Relaxed structures from a DFT study of these cases:
- tetrakis(ethylmethylamido)hafnium adsorbed on a full inhibitor layer of (dimethylamino)trimethylsilane (bound by SiMe3(NMe2) → SiC5H14N* + ½ H2; 2.0 per nm²) on bare W(110)
- the reaction Hf(NEtMe)4 → C12H31HfN4* + H* (by C-H scission; Hf(NEtMe)4 = tetrakis(ethylmethylamido)hafnium) at a full inhibitor layer of (dimethylamino)trimethylsilane (bound by SiMe3(NMe2) → SiC5H14N* + ½ H2; 2.0 per nm²) on bare W(110)
- the reaction Hf(NEtMe)4 → Hf(NEtMe)3* + NEtMe* (Hf(NEtMe)4 = tetrakis(ethylmethylamido)hafnium) at a full inhibitor layer of (dimethylamino)trimethylsilane (bound by SiMe3(NMe2) → SiC5H14N* + ½ H2; 2.0 per nm²) on bare W(110)
- the reaction [C5H14NSi]* + Hf(NEtMe)4 → NEtMe* + [C5H14NSi]Hf(NEtMe)3* (Hf(NEtMe)4 = tetrakis(ethylmethylamido)hafnium) at a full inhibitor layer of (dimethylamino)trimethylsilane (bound by SiMe3(NMe2) → SiC5H14N* + ½ H2; 2.0 per nm²) on bare W(110)
- tetrakis(ethylmethylamido)hafnium adsorbed on a full inhibitor layer of (dimethylamino)trimethylsilane (bound by SiMe3(NMe2) → SiC5H14N* + ½ H2; 2.0 per nm²), less one molecule per cell, on bare W(110)
- the reaction Hf(NEtMe)4 → C12H31HfN4* + H* (by C-H scission; Hf(NEtMe)4 = tetrakis(ethylmethylamido)hafnium) at a full inhibitor layer of (dimethylamino)trimethylsilane (bound by SiMe3(NMe2) → SiC5H14N* + ½ H2; 2.0 per nm²), less one molecule per cell, on bare W(110)

They can include metastable forms and reference structures, such as a clean host or a free molecule. Learned potentials proposed many of the starting structures, and made any amorphous part.

A slab (C27H74HfN7Si3W84), relaxed in r2SCAN+rVV10 with the first 42 atoms held:
196
Lattice="12.9382 0 0 -5.9863 11.47 0 0 0 30" pbc="T T F"
W 3.862 0.273 6
W 11.586 0.819 6
W 6.373 1.365 6
W 1.159 1.912 6
W 8.883 2.458 6
W 3.669 3.004 6
W -1.545 3.55 6
W 6.179 4.096 6
W 0.965 4.643 6
W 8.69 5.189 6
W 3.476 5.735 6
W -1.738 6.281 6
W 5.986 6.827 6
W 0.772 7.374 6
W 8.497 7.92 6
W 3.283 8.466 6
W -1.931 9.012 6
W 5.793 9.558 6
W 0.579 10.104 6
W -4.635 10.651 6
W 3.09 11.197 6
W 0 0 8.235
W 7.724 0.546 8.235
W 2.51 1.092 8.235
W 10.235 1.639 8.235
W 5.021 2.185 8.235
W -0.193 2.731 8.235
W 7.531 3.277 8.235
W 2.317 3.823 8.235
W 10.042 4.37 8.235
W 4.828 4.916 8.235
W -0.386 5.462 8.235
W 7.338 6.008 8.235
W 2.124 6.554 8.235
W -3.09 7.101 8.235
W 4.635 7.647 8.235
W -0.579 8.193 8.235
W 7.145 8.739 8.235
W 1.931 9.285 8.235
W -3.283 9.832 8.235
W 4.441 10.378 8.235
W -0.772 10.924 8.235
W 6.367 1.382 10.449
W 3.871 0.269 10.461
W 11.584 0.815 10.49
W 1.164 1.912 10.485
W 8.883 2.455 10.485
W 3.669 2.992 10.464
W -1.546 3.544 10.455
W 6.189 4.118 10.475
W 0.966 4.642 10.477
W 8.682 5.183 10.486
W 3.465 5.731 10.483
W -1.742 6.266 10.463
W 5.981 6.83 10.466
W 0.781 7.392 10.486
W 8.491 7.909 10.472
W 3.272 8.459 10.493
W -1.934 9.017 10.462
W 5.804 9.559 10.459
W 0.584 10.105 10.485
W -4.629 10.663 10.477
W 3.078 11.181 10.469
W 7.736 0.52 12.636
W 10.246 1.623 12.63
W 5.03 2.197 12.604
W 4.866 4.923 12.58
W -0.429 5.43 12.574
W -3.091 7.085 12.595
W 4.624 7.651 12.629
W -0.607 8.182 12.612
W 7.143 8.769 12.597
W -3.281 9.813 12.619
W 4.415 10.361 12.628
W -0.777 10.929 12.6
W 2.506 1.142 12.664
W -0.19 2.705 12.659
W 7.55 3.261 12.672
W 2.293 3.87 12.701
W 9.999 4.365 12.707
W 2.173 6.536 12.731
W -5.956 11.464 12.719
W 7.349 6.053 12.767
W 1.847 9.215 12.806
C 9.284 0.274 14.321
C 0.826 1.16 14.482
H 1.959 1.346 14.625
H 0.42 2.22 14.647
C 9.025 3.684 14.618
N 2.127 5.13 14.556
H 3.926 10.804 14.551
H 7.931 3.359 14.721
H 9.882 1.062 14.837
H 4.178 5.117 14.828
H 0.06 5.522 14.86
H 9.551 2.876 15.139
H 5.45 0.534 15.16
H -2.251 6.988 15.228
N 1.661 9.461 15.187
H -0.464 9.571 15.168
H 3.494 2.867 15.341
N 7.545 6.132 15.254
H 8.508 8.019 15.276
H -2.822 11.083 15.291
C 3.269 4.973 15.421
C 0.937 5.131 15.397
H 0.201 7.959 15.447
H 6.751 8.061 15.447
H 6.146 4.574 15.529
H 2.541 7.604 15.539
H 6.001 9.931 15.473
Si 1.892 11.238 15.503
H 5.505 6.23 15.592
Si 8.985 5.158 15.736
C 7.657 7.52 15.737
C 0.333 9.022 15.674
H 3.669 8.951 15.659
H 6.502 1.759 15.827
H 0.658 4.143 15.785
C 6.272 0.688 15.864
C 6.335 5.588 15.889
C 2.652 8.631 15.896
C -2.493 6.286 16.032
H -3.18 9.519 16.033
C 3.389 3.628 16.139
H 3.32 5.856 16.14
Si 0.438 0.414 16.18
H -1.614 5.654 16.179
C -3.018 10.588 16.246
H 5.052 11.212 16.211
H 1.082 5.831 16.252
C 5.987 10.662 16.282
H 2.517 3.285 16.724
H 4.308 3.552 16.738
H -0.859 2.455 16.774
H 7.751 7.554 16.836
H 0.242 9.168 16.761
H 5.941 0.436 16.879
H -2.106 10.661 16.856
N -4.128 11.204 16.944
H 6.416 5.591 16.986
H -2.668 6.847 16.959
H 2.49 8.674 16.982
C -0.128 1.831 17.3
H 5.999 10.151 17.251
C 2.626 11.376 17.255
H 4.349 7.54 17.376
H 3.54 10.812 17.433
H 8.831 0.962 17.452
H 7.891 3.741 17.534
C 8.708 4.466 17.479
H 0.713 2.461 17.605
H 9.626 3.94 17.767
H 1.884 11.063 17.997
H 0.087 4.62 18.138
H -4.7 9.495 18.091
H 3.581 1.201 18.187
H -0.611 1.464 18.211
H 8.535 5.242 18.23
H -0.626 6.226 18.205
C -4.367 10.54 18.212
Hf 2.922 5.126 18.261
H 5.858 7.581 18.257
C 4.775 7.475 18.38
C 0.021 5.529 18.748
H 4.939 3.289 18.781
H 1.103 8.868 18.766
H -3.444 10.516 18.803
H -5.126 11.067 18.797
N 1.34 6.084 19.017
N 4.414 6.218 19.023
H 4.41 8.338 18.956
H 5.092 0.871 19.062
C 4.107 1.335 19.136
H -0.44 8.22 19.331
C 4.247 2.808 19.488
N 2.99 3.556 19.497
C 0.597 8.406 19.615
H 6.725 4.843 19.743
H -0.482 5.249 19.684
H 7.086 6.569 19.784
H 3.548 0.805 19.908
C 1.316 7.13 20.033
H 1.651 2.089 20.24
C 6.532 5.771 20.281
C 5.038 6.064 20.334
H 2.349 7.367 20.299
H 0.594 9.122 20.44
H 4.728 2.91 20.474
C 2.047 3.081 20.489
H 1.205 3.768 20.563
H 4.527 5.257 20.864
H 0.838 6.725 20.939
H 4.865 6.983 20.915
H 6.933 5.672 21.292
H 2.522 3.012 21.478

A slab (C27H74HfN7Si3W84), relaxed in r2SCAN+rVV10 with the first 42 atoms held:
196
Lattice="12.9382 0 0 -5.9863 11.47 0 0 0 30" pbc="T T F"
W 3.862 0.273 6
W 11.586 0.819 6
W 6.373 1.365 6
W 1.159 1.912 6
W 8.883 2.458 6
W 3.669 3.004 6
W -1.545 3.55 6
W 6.179 4.096 6
W 0.965 4.643 6
W 8.69 5.189 6
W 3.476 5.735 6
W -1.738 6.281 6
W 5.986 6.827 6
W 0.772 7.374 6
W 8.497 7.92 6
W 3.283 8.466 6
W -1.931 9.012 6
W 5.793 9.558 6
W 0.579 10.104 6
W -4.635 10.651 6
W 3.09 11.197 6
W 0 0 8.235
W 7.724 0.546 8.235
W 2.51 1.092 8.235
W 10.235 1.639 8.235
W 5.021 2.185 8.235
W -0.193 2.731 8.235
W 7.531 3.277 8.235
W 2.317 3.823 8.235
W 10.042 4.37 8.235
W 4.828 4.916 8.235
W -0.386 5.462 8.235
W 7.338 6.008 8.235
W 2.124 6.554 8.235
W -3.09 7.101 8.235
W 4.635 7.647 8.235
W -0.579 8.193 8.235
W 7.145 8.739 8.235
W 1.931 9.285 8.235
W -3.283 9.832 8.235
W 4.441 10.378 8.235
W -0.772 10.924 8.235
W -1.552 3.551 10.442
W 3.87 0.268 10.464
W 11.582 0.816 10.487
W 6.367 1.378 10.454
W 1.166 1.913 10.479
W 8.881 2.454 10.482
W 3.67 2.99 10.465
W 6.189 4.117 10.474
W 0.967 4.644 10.476
W 8.682 5.184 10.486
W 3.466 5.729 10.484
W -1.74 6.27 10.462
W 5.983 6.83 10.467
W 0.784 7.391 10.486
W 8.491 7.911 10.474
W 3.273 8.456 10.496
W -1.936 9.019 10.462
W 5.806 9.558 10.461
W 0.583 10.104 10.485
W -4.63 10.665 10.479
W 3.078 11.18 10.47
W 7.735 0.51 12.643
W 10.239 1.626 12.622
W 5.035 2.193 12.611
W -0.191 2.712 12.628
W 4.873 4.919 12.581
W -0.422 5.438 12.577
W -3.088 7.092 12.598
W 4.626 7.647 12.632
W -0.609 8.185 12.612
W 7.144 8.77 12.604
W -3.288 9.82 12.627
W 4.419 10.358 12.634
W -0.784 10.927 12.607
W 0.014 0.008 12.718
W 2.502 1.133 12.676
W 7.549 3.256 12.667
W 2.309 3.869 12.701
W 10.007 4.369 12.693
W 2.169 6.527 12.741
W 7.366 6.046 12.765
W 1.846 9.212 12.803
C 9.327 0.257 14.31
C 0.737 1.286 14.426
H 0.386 2.388 14.532
H 1.873 1.442 14.582
C 9.056 3.625 14.587
N 2.137 5.085 14.57
H 4.013 10.806 14.555
H 7.958 3.301 14.69
H 9.921 1.058 14.806
H 0.022 5.167 14.835
H 4.178 5.234 14.854
H 9.575 2.803 15.09
H 3.611 2.903 15.222
N 1.664 9.457 15.184
H -0.454 9.695 15.197
H 5.594 0.61 15.29
N 7.624 6.075 15.266
H -2.087 6.748 15.333
H 8.661 7.926 15.341
C 3.29 4.986 15.445
C 0.947 5.055 15.417
H 6.9 8.031 15.425
H 6.179 4.558 15.49
H 2.433 7.545 15.504
H 0.12 8.044 15.451
Si 1.995 11.209 15.534
H 5.582 6.228 15.557
H 3.637 8.824 15.626
C 0.318 9.097 15.683
H 3.07 0.501 15.762
Si 9.022 5.048 15.766
C 7.77 7.455 15.756
H 5.91 10.137 15.752
C 6.387 5.562 15.869
C 2.607 8.559 15.874
C 6.433 0.709 15.981
H 6.706 1.771 15.988
H 0.837 4.104 15.957
C 3.516 3.605 16.081
C -2.42 6.1 16.147
Si 0.227 0.782 16.17
H 3.244 5.817 16.21
H 0.973 5.872 16.156
H -1.065 2.924 16.263
H -1.593 5.425 16.388
H 7.509 9.845 16.425
H 10.836 1.528 16.526
C 6.636 10.497 16.484
H 4.501 3.499 16.576
H 2.698 3.153 16.679
C 2.882 0.414 16.835
C 11.815 1.95 16.755
H 0.258 9.24 16.774
H 7.812 7.482 16.859
H 6.126 0.42 16.993
H 6.442 5.556 16.97
H -2.626 6.705 17.037
H 2.458 8.594 16.962
H 4.404 7.416 17.13
H -3.079 10.809 17.084
N 1.626 1.046 17.23
H 3.85 10.807 17.238
C 2.848 11.239 17.233
H 3.72 0.89 17.358
H 7.83 3.569 17.441
C 8.653 4.289 17.466
H 6.215 10.411 17.493
H 8.916 0.811 17.561
H -1.098 2.102 17.838
H 9.551 3.74 17.774
H 0.191 7.398 18.03
H 5.871 7.76 18.013
H 2.243 10.716 17.983
C 4.808 7.53 18.135
H -0.181 4.623 18.18
H 8.444 5.033 18.239
H 1.081 3.406 18.315
Hf 3.458 4.786 18.311
C 1.402 0.784 18.645
H 5.806 3.379 18.607
H 4.323 8.403 18.596
C 0.656 4.294 18.806
N 4.592 6.328 18.925
H -4.606 11.175 18.872
H 5.03 0.966 18.979
H 0.459 1.214 18.986
N 1.667 5.328 18.97
C 0.01 7.192 19.086
H 2.21 1.226 19.238
H -0.896 6.588 19.159
H 6.706 1.303 19.433
C 5.409 3.019 19.571
H -0.181 8.14 19.593
C 5.663 1.519 19.673
N 4.007 3.423 19.679
C 1.213 6.496 19.711
H 0.254 3.968 19.776
H 2.053 7.192 19.774
H 7.063 7.392 19.798
H 7.104 5.628 19.879
H 6.001 3.535 20.344
C 5.145 6.459 20.271
C 6.668 6.523 20.325
H 5.469 1.151 20.682
H 0.964 6.196 20.742
H 4.728 7.368 20.734
C 3.4 3.055 20.939
H 4.798 5.615 20.873
H 2.392 3.467 21.003
H 3.329 1.969 21.07
H 7.002 6.587 21.363
H 3.984 3.447 21.786

A slab (C15H42N3Si3W84), relaxed in r2SCAN+rVV10 with the first 42 atoms held:
147
Lattice="12.9382 0 0 -5.9863 11.47 0 0 0 25" pbc="T T F"
W 3.862 0.273 6
W 11.586 0.819 6
W 6.373 1.365 6
W 1.159 1.912 6
W 8.883 2.458 6
W 3.669 3.004 6
W -1.545 3.55 6
W 6.179 4.096 6
W 0.965 4.643 6
W 8.69 5.189 6
W 3.476 5.735 6
W -1.738 6.281 6
W 5.986 6.827 6
W 0.772 7.374 6
W 8.497 7.92 6
W 3.283 8.466 6
W -1.931 9.012 6
W 5.793 9.558 6
W 0.579 10.104 6
W -4.635 10.651 6
W 3.09 11.197 6
W 0 0 8.235
W 7.724 0.546 8.235
W 2.51 1.092 8.235
W 10.235 1.639 8.235
W 5.021 2.185 8.235
W -0.193 2.731 8.235
W 7.531 3.277 8.235
W 2.317 3.823 8.235
W 10.042 4.37 8.235
W 4.828 4.916 8.235
W -0.386 5.462 8.235
W 7.338 6.008 8.235
W 2.124 6.554 8.235
W -3.09 7.101 8.235
W 4.635 7.647 8.235
W -0.579 8.193 8.235
W 7.145 8.739 8.235
W 1.931 9.285 8.235
W -3.283 9.832 8.235
W 4.441 10.378 8.235
W -0.772 10.924 8.235
W 3.877 0.266 10.46
W 11.587 0.822 10.487
W 6.368 1.378 10.454
W 1.159 1.907 10.473
W 8.884 2.456 10.486
W 3.67 2.996 10.469
W -1.551 3.559 10.454
W 6.185 4.115 10.473
W 0.955 4.64 10.47
W 8.684 5.185 10.487
W 3.472 5.73 10.466
W -1.745 6.269 10.472
W 5.981 6.83 10.472
W 0.777 7.386 10.481
W 8.489 7.907 10.477
W 3.282 8.47 10.48
W -1.936 9.014 10.469
W 5.808 9.56 10.455
W 0.584 10.106 10.487
W -4.627 10.663 10.479
W 3.076 11.184 10.473
W 10.251 1.631 12.625
W 5.042 2.185 12.611
W 2.348 3.871 12.625
W 4.816 4.917 12.617
W -0.386 5.431 12.632
W 2.124 6.545 12.622
W -3.099 7.083 12.617
W 4.604 7.668 12.607
W -0.601 8.18 12.622
W 7.143 8.775 12.609
W -3.289 9.818 12.624
W 4.438 10.37 12.63
W -0.775 10.924 12.614
W 0.021 0.016 12.715
W 7.75 0.502 12.652
W 2.52 1.113 12.663
W -0.176 2.729 12.651
W 7.549 3.251 12.654
W 10.006 4.369 12.718
W 7.315 6.043 12.747
W 1.875 9.222 12.804
C 9.329 0.248 14.324
C 0.796 1.308 14.37
H 1.948 1.427 14.543
H 0.492 2.423 14.522
H 4.108 10.862 14.546
C 8.97 3.714 14.615
H 7.931 3.232 14.684
H 9.871 1.092 14.812
H 5.107 5.701 15.14
N 7.203 5.987 15.135
H 9.564 2.965 15.153
H -2.747 7.189 15.215
N 1.863 9.293 15.17
H 5.662 0.246 15.325
H 7.936 7.966 15.305
H -0.263 9.386 15.315
H 6.041 4.21 15.366
H 2.758 7.398 15.423
H 6.176 7.813 15.366
H 0.436 7.768 15.48
H 3.899 8.746 15.458
C 6 5.269 15.622
Si 2.109 11.049 15.6
Si 8.714 5.173 15.736
C 7.117 7.357 15.687
C 0.57 8.822 15.738
C 2.906 8.423 15.776
H 6.367 10.152 15.934
C 6.488 0.438 16.012
H 6.655 1.519 15.99
H -1.901 5.889 16.028
C -2.858 6.421 15.99
Si 0.449 0.88 16.206
H 3.674 1.081 16.231
H -1.116 2.819 16.227
H -4.852 9.974 16.23
H 2.529 3.301 16.317
H 10.973 1.295 16.466
C 7.2 10.534 16.531
C 11.876 1.847 16.725
H 5.888 5.383 16.708
H 7.147 7.347 16.787
H 0.566 8.925 16.833
H -3.008 6.933 16.947
H 2.841 8.442 16.87
H 6.185 0.159 17.027
H -3.062 11.171 17.046
C 3.065 0.782 17.098
N 1.788 1.474 17.14
C 1.988 2.914 17.198
H 4.03 10.696 17.219
H 1.03 3.433 17.261
C 3.011 11.086 17.254
H 7.648 3.691 17.471
C 8.382 4.499 17.464
H 9.047 0.653 17.6
H 7.005 10.348 17.591
H 11.871 1.996 17.809
H 9.323 4.091 17.849
H 3.643 1.005 18.003
H 2.458 10.526 18.015
H 2.574 3.178 18.087
H 8.052 5.267 18.169

A slab (C22H60HfN6Si2W84), relaxed in r2SCAN+rVV10 with the first 42 atoms held:
175
Lattice="12.9382 0 0 -5.9863 11.47 0 0 0 30" pbc="T T F"
W 3.862 0.273 6
W 11.586 0.819 6
W 6.373 1.365 6
W 1.159 1.912 6
W 8.883 2.458 6
W 3.669 3.004 6
W -1.545 3.55 6
W 6.179 4.096 6
W 0.965 4.643 6
W 8.69 5.189 6
W 3.476 5.735 6
W -1.738 6.281 6
W 5.986 6.827 6
W 0.772 7.374 6
W 8.497 7.92 6
W 3.283 8.466 6
W -1.931 9.012 6
W 5.793 9.558 6
W 0.579 10.104 6
W -4.635 10.651 6
W 3.09 11.197 6
W 0 0 8.235
W 7.724 0.546 8.235
W 2.51 1.092 8.235
W 10.235 1.639 8.235
W 5.021 2.185 8.235
W -0.193 2.731 8.235
W 7.531 3.277 8.235
W 2.317 3.823 8.235
W 10.042 4.37 8.235
W 4.828 4.916 8.235
W -0.386 5.462 8.235
W 7.338 6.008 8.235
W 2.124 6.554 8.235
W -3.09 7.101 8.235
W 4.635 7.647 8.235
W -0.579 8.193 8.235
W 7.145 8.739 8.235
W 1.931 9.285 8.235
W -3.283 9.832 8.235
W 4.441 10.378 8.235
W -0.772 10.924 8.235
W 5.805 9.546 10.442
W 3.862 0.276 10.473
W 11.587 0.811 10.471
W 6.368 1.386 10.459
W 1.167 1.933 10.489
W 8.885 2.462 10.485
W 3.652 2.986 10.493
W -1.541 3.547 10.46
W 6.179 4.115 10.485
W 0.958 4.633 10.478
W 8.681 5.182 10.486
W 3.462 5.712 10.479
W -1.743 6.262 10.469
W 5.977 6.824 10.466
W 0.776 7.389 10.475
W 8.491 7.907 10.47
W 3.282 8.47 10.474
W -1.931 9.015 10.455
W 0.589 10.116 10.487
W -4.624 10.673 10.475
W 3.077 11.188 10.473
W 0.015 0.014 12.609
W 10.272 1.641 12.614
W 5.069 2.195 12.609
W 4.81 4.925 12.601
W -0.41 5.442 12.606
W 2.116 6.585 12.583
W -3.088 7.078 12.601
W 4.594 7.663 12.61
W -0.587 8.188 12.598
W 7.116 8.761 12.586
W -3.268 9.786 12.607
W 4.426 10.341 12.617
W -0.73 10.928 12.579
W 7.778 0.522 12.669
W -0.21 2.713 12.658
W 7.554 3.271 12.674
W 10.004 4.37 12.727
W 7.329 6.07 12.748
W 2.536 1.086 12.799
W 1.875 9.25 12.819
W 2.248 3.804 12.851
C 9.447 0.261 14.31
H 4.258 10.868 14.48
C 8.912 3.815 14.644
H 10.054 1.122 14.72
H 7.815 3.494 14.719
H -2.666 9.984 14.732
H 4.922 0.204 14.88
N 2.839 0.548 14.981
H 0.766 5.878 14.981
H -4.401 10.347 14.996
H 4.47 1.887 15.139
N 2.121 4.254 15.096
H 9.41 3.002 15.177
H 3.472 5.851 15.173
N 7.428 6.284 15.157
H -2.485 7.24 15.168
H 6.617 8.23 15.236
H 8.391 8.16 15.192
N 1.838 9.455 15.246
H 4.181 4.248 15.266
H 5.355 6.266 15.324
C -3.395 10.613 15.328
C 4.196 0.854 15.404
H 0.049 4.348 15.361
H 2.323 7.436 15.444
H -0.218 9.946 15.434
H 6.111 4.677 15.532
H 0.141 8.219 15.49
H 3.726 8.503 15.476
H 6.615 1.372 15.569
Hf 1.603 2.233 15.59
C 3.34 4.855 15.606
C 0.925 4.972 15.603
C 7.503 7.687 15.602
Si 8.855 5.325 15.721
Si 2.431 11.113 15.736
H 11.704 0.092 15.755
C 6.202 5.738 15.763
H -1.687 5.844 15.832
C 2.696 8.389 15.816
C 0.488 9.209 15.807
C -2.595 6.443 15.915
H -5.501 11.42 15.997
N -0.259 1.886 16.328
C 12.529 0.447 16.384
C 7.169 0.875 16.362
H 4.334 0.731 16.479
H 10.617 2.141 16.511
H -1.389 3.62 16.573
H 3.366 4.92 16.697
H 7.511 7.754 16.702
C -3.197 10.21 16.787
H 7.764 1.638 16.878
C 11.547 2.578 16.906
H 6.193 5.88 16.852
H -2.618 6.904 16.91
H 2.657 8.386 16.913
H -3.465 9.16 16.903
H 0.51 9.237 16.908
H 4.496 2.976 16.975
H 6.484 0.449 17.097
C 0.922 5.346 17.081
H 4.334 10.164 17.136
H -2.165 10.318 17.121
H 1.627 6.148 17.304
C 3.476 10.821 17.277
H 12.381 0.063 17.404
H -0.073 5.701 17.358
H -3.833 10.801 17.448
N 2.547 2.308 17.493
C 8.5 4.794 17.497
H 9.831 0.31 17.647
H 7.721 4.033 17.576
H 1.173 4.487 17.705
C 3.894 2.726 17.846
H 9.418 4.376 17.915
H 8.22 5.637 18.135
H 2.85 10.394 18.068
H 0.946 1.349 18.425
H 4.43 1.928 18.39
C 11.497 2.534 18.433
H 3.903 3.609 18.502
C 1.944 1.702 18.678
H 11.581 1.512 18.81
H 10.551 2.934 18.802
H -0.631 3.12 18.866
H 2.53 0.813 18.977
H 1.377 3.563 19.672
C 1.851 2.608 19.909
H 2.832 2.819 20.336
H 1.254 2.119 20.683

A slab (C22H60HfN6Si2W84), relaxed in r2SCAN+rVV10 with the first 42 atoms held:
175
Lattice="12.9382 0 0 -5.9863 11.47 0 0 0 30" pbc="T T F"
W 3.862 0.273 6
W 11.586 0.819 6
W 6.373 1.365 6
W 1.159 1.912 6
W 8.883 2.458 6
W 3.669 3.004 6
W -1.545 3.55 6
W 6.179 4.096 6
W 0.965 4.643 6
W 8.69 5.189 6
W 3.476 5.735 6
W -1.738 6.281 6
W 5.986 6.827 6
W 0.772 7.374 6
W 8.497 7.92 6
W 3.283 8.466 6
W -1.931 9.012 6
W 5.793 9.558 6
W 0.579 10.104 6
W -4.635 10.651 6
W 3.09 11.197 6
W 0 0 8.235
W 7.724 0.546 8.235
W 2.51 1.092 8.235
W 10.235 1.639 8.235
W 5.021 2.185 8.235
W -0.193 2.731 8.235
W 7.531 3.277 8.235
W 2.317 3.823 8.235
W 10.042 4.37 8.235
W 4.828 4.916 8.235
W -0.386 5.462 8.235
W 7.338 6.008 8.235
W 2.124 6.554 8.235
W -3.09 7.101 8.235
W 4.635 7.647 8.235
W -0.579 8.193 8.235
W 7.145 8.739 8.235
W 1.931 9.285 8.235
W -3.283 9.832 8.235
W 4.441 10.378 8.235
W -0.772 10.924 8.235
W 5.801 9.543 10.443
W 3.867 0.275 10.469
W 11.587 0.812 10.472
W 6.362 1.375 10.476
W 1.169 1.933 10.478
W 8.885 2.463 10.487
W 3.657 2.989 10.491
W -1.542 3.549 10.463
W 6.178 4.114 10.484
W 0.957 4.631 10.473
W 8.678 5.18 10.494
W 3.462 5.716 10.477
W -1.746 6.259 10.472
W 5.975 6.824 10.471
W 0.772 7.385 10.476
W 8.486 7.902 10.464
W 3.28 8.472 10.481
W -1.926 9.016 10.462
W 0.597 10.105 10.481
W -4.627 10.67 10.467
W 3.078 11.194 10.473
W 0.02 0.007 12.602
W 10.285 1.649 12.618
W 5.062 2.21 12.638
W 4.811 4.934 12.601
W -0.419 5.429 12.612
W 2.108 6.579 12.584
W -3.093 7.067 12.6
W 4.596 7.67 12.619
W -0.599 8.173 12.609
W 7.112 8.752 12.589
W -3.303 9.755 12.591
W 4.436 10.348 12.621
W -0.789 10.899 12.633
W 7.813 0.533 12.674
W -0.196 2.713 12.653
W 7.535 3.262 12.677
W 9.995 4.369 12.748
W 2.539 1.089 12.767
W 2.251 3.817 12.826
W 7.33 6.073 12.765
W 1.907 9.224 12.805
H 0.843 10.794 13.698
C 9.497 0.281 14.338
C 4.275 0.808 14.349
H 4.323 10.9 14.491
C 8.858 3.792 14.645
H -1.1 11.365 14.639
H 10.115 1.142 14.728
H 7.756 3.462 14.699
H -2.737 9.972 14.669
N 2.911 0.582 14.844
H 4.792 1.645 14.865
H 1.293 6.146 15.005
N 2.223 4.252 15.059
H 9.339 2.959 15.166
H 4.284 3.956 15.212
H 0.213 4.8 15.218
H 3.777 5.641 15.16
N 7.497 6.375 15.206
H -4.149 8.056 15.222
H 7.055 8.441 15.153
H 5.444 6.739 15.334
N 2.031 9.416 15.308
H -4.336 10.46 15.293
H 6.617 1.271 15.449
H 2.824 7.476 15.438
C -3.274 10.696 15.352
Hf 1.703 2.228 15.536
C 1.188 5.189 15.548
H -2.136 6.628 15.477
H 4.038 8.746 15.487
H -0.059 9.673 15.533
C 3.525 4.658 15.571
H 5.913 5.054 15.606
C 7.81 7.764 15.591
H 0.492 8.01 15.64
Si 8.742 5.208 15.836
C 6.183 6.087 15.804
C 3.04 8.467 15.833
Si 2.489 11.122 15.769
C 0.737 9.038 15.916
H 6.024 11.418 15.953
H -1.27 3.606 16.089
C 7.078 0.762 16.293
N -0.135 1.888 16.314
C -2.647 6.141 16.311
H 10.733 2.165 16.383
H 4.616 2.273 16.627
C 12.658 0.488 16.66
C -1.282 2.686 16.679
H 3.569 4.688 16.666
H 7.766 7.887 16.685
C -2.708 10.432 16.738
H -5.293 11.455 16.658
H -1.943 5.437 16.764
H -1.651 10.702 16.788
H 6.316 0.246 16.88
H 7.515 1.53 16.94
H 6.186 6.262 16.888
H 3.024 8.433 16.93
C 1.169 5.453 17.047
H 0.772 9.112 17.015
H -2.792 9.368 16.974
H -2.889 6.886 17.076
H 7.118 3.999 17.33
H 0.259 6.001 17.302
H 4.394 10.373 17.287
N 2.655 2.191 17.412
H 2.019 6.053 17.376
C 3.489 10.974 17.357
C 8.076 4.508 17.46
H -3.235 11.01 17.497
C 4.094 2.216 17.582
H 1.182 4.518 17.608
H 12.261 0.351 17.673
H 9.758 0.505 17.693
H 8.781 3.761 17.832
H 4.454 1.306 18.091
H 2.857 10.544 18.142
C -1.363 3.007 18.173
H 4.443 3.072 18.178
H 7.955 5.26 18.244
H 10.694 3.613 18.39
H 0.954 1.807 18.54
H -0.488 3.565 18.504
C 2.026 1.907 18.695
H 11.505 2.101 18.779
H 2.385 0.931 19.076
H 1.973 3.94 19.485
C 2.271 2.937 19.799
H 3.32 2.977 20.097
H 1.689 2.673 20.685
